Computed properties of Y3Sc3AuSi2 (P-62m)

This crystal was modelled from Y3Sc3RhSi2 (P-62m; itself a constructed crystal) by replacing Rh by Au.

PBEsol: plane-wave DFT, gave the structure
HSE06: hybrid DFT, at the PBEsol geometry
PET-MAD-S 1.6: machine-learned potential, relaxed for itself
r2SCAN: meta-GGA DFT, relaxed for itself

Computing times, on virtual CPUs of a shared AMD EPYC server
Method | k-points | One run
PBEsol | 5×5×8 | 29 s on 1 CPU
r2SCAN | 5×5×8 | 58 s on 1 CPU
HSE06 | 5×5×8 | 60 s on 6 CPUs
HSE12 | 5×5×8 | 74 s on 6 CPUs
PET-MAD-S 1.6 | n/a | under 1 s on 1 CPU
One run is the wall time to compute the 9-atom cell from scratch, at fixed geometry with those k-points, plus any analysis of its bands, orbitals and charges, which differs between methods.

HSE06 tends to make a metal's bands too wide and its moments too large, so a GGA is often nearer to measurement. The density of states is a broadened average over interpolated bands, and can be 20% or more from the value at the Fermi level itself.

data_Y3Sc3AuSi2
_symmetry_space_group_name_H-M 'P-62m'
_symmetry_Int_Tables_number 189
_cell_length_a 7.429
_cell_length_b 7.429
_cell_length_c 4.209
_cell_angle_alpha 90
_cell_angle_beta 90
_cell_angle_gamma 120
loop_
_atom_site_label
_atom_site_fract_x
_atom_site_fract_y
_atom_site_fract_z
Si1 0.3333 0.6667 0.5
Sc1 0 0.7422 0.5
Y1 0 0.4079 0
Au1 0 0 0

Formation energy (eV/atom): PBEsol gives −0.654, PET-MAD-S 1.6 gives −0.696, r2SCAN gives −0.687
Volume per atom (Å³): PBEsol gives 22.35, PET-MAD-S 1.6 gives 23.13, r2SCAN gives 23.20
Bulk modulus (GPa): PBEsol gives 80, PET-MAD-S 1.6 gives 78
Density of states at E_F (states/eV per atom): PBEsol gives 1.67, HSE06 gives 1.10, r2SCAN gives 1.43
Shear modulus (GPa): PBEsol gives 31, PET-MAD-S 1.6 gives 35
Debye temperature from elasticity (K): PBEsol gives 284, PET-MAD-S 1.6 gives 302
Highest phonon at Γ (cm⁻¹): PBEsol gives 270, PET-MAD-S 1.6 gives 275

It has no band gap in PBEsol, and the states at the Fermi level are mainly Sc d and Y d. It has none in HSE06 or HSE12 either.

At 0 K, PBEsol finds no imaginary vibration in a supercell of 108 atoms.